Relaxed structures: Fm-3m RbBr(100) on P213 FeSi(100)

4 cells of RbBr(100) on 5 of FeSi(100), with [01-1] along [012]; the film is strained by +1.4% and +1.4% in the plane and +0.0% along its normal. The learned potential PET-MAD placed the film on the substrate, for up to three pairs of terminations. DFT then relaxed up to 6 Å on each side of the interface, with the rest of the substrate held and the rest of the film rigid, and the same atoms of each slab alone.

The interface (24 Br, 110 Fe, 24 Rb and 110 Si atoms), relaxed in r2SCAN+rVV10:
268
Lattice="4.3987 8.7973 0 -8.7973 4.3987 0 0 0 56" pbc="T T F"
Si -0.514 1.784 6.753
Fe -2.708 2.608 6.787
Si -4.913 6.183 6.753
Si -0.514 6.183 6.753
Fe -7.107 7.007 6.787
Fe -2.708 7.007 6.787
Fe 1.69 7.007 6.787
Si -4.913 10.582 6.753
Si -0.514 10.582 6.753
Fe -2.708 11.406 6.787
Si -6.999 4.802 7.419
Si -2.601 4.802 7.419
Si 1.798 4.802 7.419
Si -2.601 9.201 7.419
Si 1.798 9.201 7.419
Fe -4.859 3.939 7.63
Fe -0.46 3.939 7.63
Fe -4.859 8.338 7.63
Fe -0.46 8.338 7.63
Fe 3.939 8.338 7.63
Fe 0.479 1.694 8.861
Si -1.795 2.604 8.897
Fe -3.919 6.093 8.861
Fe 0.48 6.093 8.861
Si -6.193 7.003 8.897
Si -1.795 7.003 8.897
Si 2.604 7.003 8.897
Fe -3.919 10.491 8.861
Fe 0.48 10.491 8.861
Si -1.795 11.401 8.897
Si -3.997 3.992 9.723
Si 0.401 3.992 9.723
Si -3.997 8.391 9.723
Si 0.401 8.391 9.723
Si -3.997 12.789 9.723
Fe -6.106 4.892 9.816
Fe -1.707 4.891 9.816
Fe -6.106 9.29 9.816
Fe -1.707 9.29 9.816
Fe 2.691 9.29 9.816
Fe -2.693 2.692 11.014
Fe -7.091 7.09 11.014
Fe -2.693 7.09 11.014
Fe 1.706 7.09 11.014
Fe -2.693 11.489 11.014
Si -0.407 1.797 11.111
Si -4.806 6.195 11.111
Si -0.407 6.195 11.111
Si -4.806 10.594 11.111
Si -0.407 10.594 11.111
Si -6.999 4.8 11.907
Si -2.601 4.8 11.907
Si 1.798 4.8 11.907
Si -2.601 9.199 11.907
Si 1.798 9.199 11.907
Fe -4.895 3.902 12.002
Fe -0.497 3.902 12.002
Fe -4.895 8.301 12.002
Fe -0.497 8.301 12.002
Fe 3.902 8.301 12.002
Fe 0.497 1.703 13.208
Fe -3.902 6.101 13.208
Fe 0.497 6.101 13.208
Fe -3.902 10.5 13.208
Fe 0.497 10.5 13.208
Si -1.798 2.601 13.303
Si -6.197 6.999 13.303
Si -1.798 6.999 13.303
Si 2.601 6.999 13.303
Si -1.798 11.398 13.303
Si -3.997 3.997 14.106
Si 0.401 3.997 14.106
Si -3.997 8.396 14.106
Si 0.401 8.396 14.106
Si -3.997 12.795 14.106
Fe -6.101 4.895 14.201
Fe -1.703 4.895 14.201
Fe -6.101 9.294 14.201
Fe -1.703 9.294 14.201
Fe 2.696 9.294 14.201
Fe -2.696 2.696 15.407
Fe -7.095 7.095 15.407
Fe -2.696 7.095 15.407
Fe 1.703 7.095 15.407
Fe -2.696 11.493 15.407
Si -0.401 1.798 15.503
Si -4.8 6.197 15.503
Si -0.401 6.197 15.503
Si -4.8 10.595 15.503
Si -0.401 10.595 15.503
Si -6.999 4.8 16.305
Si -2.601 4.8 16.305
Si 1.798 4.8 16.305
Si -2.601 9.199 16.305
Si 1.798 9.199 16.305
Fe -4.895 3.902 16.401
Fe -0.497 3.902 16.401
Fe -4.895 8.301 16.401
Fe -0.497 8.301 16.401
Fe 3.902 8.301 16.401
Fe 0.497 1.703 17.607
Fe -3.902 6.101 17.607
Fe 0.497 6.101 17.607
Fe -3.902 10.5 17.607
Fe 0.497 10.5 17.607
Si -1.798 2.601 17.702
Si -6.197 6.999 17.702
Si -1.798 6.999 17.702
Si 2.601 6.999 17.702
Si -1.798 11.398 17.702
Si -3.997 3.997 18.505
Si 0.401 3.997 18.505
Si -3.997 8.396 18.505
Si 0.401 8.396 18.505
Si -3.997 12.795 18.505
Fe -6.101 4.895 18.6
Fe -1.703 4.895 18.6
Fe -6.101 9.294 18.6
Fe -1.703 9.294 18.6
Fe 2.696 9.294 18.6
Fe -2.696 2.696 19.806
Fe -7.095 7.095 19.806
Fe -2.696 7.095 19.806
Fe 1.703 7.095 19.806
Fe -2.696 11.493 19.806
Si -0.401 1.798 19.901
Si -4.8 6.197 19.901
Si -0.401 6.197 19.901
Si -4.8 10.595 19.901
Si -0.401 10.595 19.901
Si -6.999 4.8 20.704
Si -2.601 4.8 20.704
Si 1.798 4.8 20.704
Si -2.601 9.199 20.704
Si 1.798 9.199 20.704
Fe -4.895 3.902 20.799
Fe -0.497 3.902 20.799
Fe -4.895 8.301 20.799
Fe -0.497 8.301 20.799
Fe 3.902 8.301 20.799
Fe 0.497 1.703 22.005
Fe -3.902 6.101 22.005
Fe 0.497 6.101 22.005
Fe -3.902 10.5 22.005
Fe 0.497 10.5 22.005
Si -1.798 2.601 22.101
Si -6.197 6.999 22.101
Si -1.798 6.999 22.101
Si 2.601 6.999 22.101
Si -1.798 11.398 22.101
Si -3.997 3.997 22.903
Si 0.401 3.997 22.903
Si -3.997 8.396 22.903
Si 0.401 8.396 22.903
Si -3.997 12.795 22.903
Fe -6.101 4.895 22.999
Fe -1.703 4.895 22.999
Fe -6.101 9.294 22.999
Fe -1.703 9.294 22.999
Fe 2.696 9.294 22.999
Fe -2.696 2.696 24.205
Fe -7.095 7.095 24.205
Fe -2.696 7.095 24.205
Fe 1.703 7.095 24.205
Fe -2.696 11.493 24.205
Si -0.401 1.798 24.3
Si -4.8 6.197 24.3
Si -0.401 6.197 24.3
Si -4.8 10.595 24.3
Si -0.401 10.595 24.3
Si -7.003 4.794 25.112
Si -2.599 4.794 25.111
Si 1.784 4.801 25.1
Si -2.606 9.205 25.103
Si 1.791 9.2 25.108
Fe -4.89 3.902 25.201
Fe -0.491 3.901 25.196
Fe -4.894 8.301 25.176
Fe -0.498 8.305 25.192
Fe 3.906 8.304 25.193
Fe 0.492 1.696 26.4
Fe -3.898 6.097 26.393
Fe 0.489 6.106 26.395
Fe -3.904 10.513 26.397
Fe 0.491 10.506 26.403
Si -1.797 2.613 26.5
Si -6.198 7.007 26.483
Si -1.794 7.009 26.504
Si 2.592 7.026 26.493
Si -1.798 11.416 26.505
Si 0.411 3.994 27.335
Si -3.976 8.393 27.26
Si 0.383 8.389 27.329
Fe -6.11 9.324 27.316
Fe 2.686 9.301 27.35
Si -3.983 4.006 27.361
Fe -6.107 4.895 27.365
Fe -1.682 4.911 27.371
Fe -1.701 9.31 27.359
Si -4.006 12.789 27.357
Fe -2.659 2.65 28.591
Fe -7.057 7.035 28.559
Fe -2.701 7.048 28.592
Fe 1.688 7.041 28.578
Fe -2.668 11.45 28.601
Si -4.81 6.176 28.735
Si -0.413 1.773 28.783
Si -4.834 10.625 28.794
Si -0.417 10.666 28.801
Si -0.441 6.199 28.857
Fe -4.898 8.362 29.344
Si 1.755 4.809 29.399
Si -2.779 9.224 29.392
Si 1.65 9.186 29.386
Si -7.104 4.792 29.47
Si -2.566 4.768 29.478
Fe -0.421 3.941 29.574
Fe -4.851 4.076 29.612
Fe 3.819 8.384 29.586
Fe -0.579 8.451 29.555
Br 0.273 2.963 31.994
Br 3.356 7.775 32.075
Br -4.341 4.568 32.153
Rb -4.958 7.734 32.151
Br -1.101 8.62 32.155
Rb -2.701 1.805 32.297
Rb 0.571 6.058 32.348
Rb -2.457 11.517 32.262
Rb 0.728 2.461 35.432
Rb -3.606 4.771 35.527
Br -4.766 8.103 35.476
Br -2.577 1.466 35.63
Br -6.87 3.572 35.588
Br -0.255 5.804 35.606
Rb 3.03 7.047 35.555
Rb -1.402 9.053 35.583
Rb -2.516 1.435 38.965
Br 0.783 2.534 38.965
Rb -6.914 3.634 38.965
Br -3.615 4.734 38.965
Rb -0.316 5.833 38.965
Br 2.983 6.933 38.965
Rb -4.715 8.033 38.965
Br -1.416 9.132 38.965
Br -2.516 1.435 42.393
Rb 0.783 2.534 42.393
Br -6.914 3.634 42.393
Rb -3.615 4.734 42.393
Br -0.316 5.833 42.393
Rb 2.983 6.933 42.393
Br -4.715 8.033 42.393
Rb -1.416 9.132 42.393
Rb -2.504 1.443 45.831
Br 0.777 2.534 45.823
Rb -6.903 3.642 45.831
Br -3.622 4.733 45.823
Rb -0.305 5.842 45.831
Br 2.976 6.933 45.823
Rb -4.704 8.041 45.831
Br -1.422 9.132 45.823
Br -2.517 1.434 49.242
Rb 0.783 2.534 49.241
Br -6.916 3.633 49.242
Rb -3.616 4.734 49.241
Br -0.318 5.832 49.242
Rb 2.982 6.933 49.241
Br -4.717 8.031 49.242
Rb -1.416 9.132 49.241

The strained slab of Fm-3m RbBr(100) alone (24 Br and 24 Rb atoms), relaxed in r2SCAN+rVV10:
48
Lattice="4.3987 8.7973 0 -8.7973 4.3987 0 0 0 30.24" pbc="T T F"
Rb -2.512 1.426 6.559
Br 0.772 2.538 6.558
Rb -6.906 3.636 6.563
Br -3.617 4.736 6.561
Rb -0.318 5.841 6.56
Br 2.977 6.936 6.558
Rb -4.71 8.041 6.566
Br -1.418 9.148 6.56
Br -2.514 1.433 9.975
Rb 0.783 2.533 9.961
Br -6.912 3.634 9.972
Rb -3.612 4.726 9.964
Br -0.313 5.836 9.971
Rb 2.988 6.929 9.964
Br -4.713 8.032 9.969
Rb -1.411 9.128 9.963
Rb -2.516 1.427 13.405
Br 0.783 2.527 13.405
Rb -6.915 3.626 13.405
Br -3.616 4.726 13.405
Rb -0.317 5.826 13.405
Br 2.982 6.925 13.405
Rb -4.716 8.025 13.405
Br -1.417 9.125 13.405
Br -2.516 1.427 16.833
Rb 0.783 2.527 16.833
Br -6.915 3.626 16.833
Rb -3.616 4.726 16.833
Br -0.317 5.826 16.833
Rb 2.982 6.925 16.833
Br -4.716 8.025 16.833
Rb -1.417 9.125 16.833
Rb -2.505 1.435 20.271
Br 0.776 2.526 20.264
Rb -6.904 3.635 20.271
Br -3.622 4.726 20.264
Rb -0.306 5.834 20.271
Br 2.976 6.925 20.264
Rb -4.704 8.034 20.271
Br -1.423 9.124 20.264
Br -2.518 1.426 23.683
Rb 0.782 2.527 23.682
Br -6.917 3.625 23.683
Rb -3.616 4.726 23.682
Br -0.319 5.825 23.683
Rb 2.982 6.925 23.682
Br -4.717 8.024 23.683
Rb -1.417 9.125 23.682
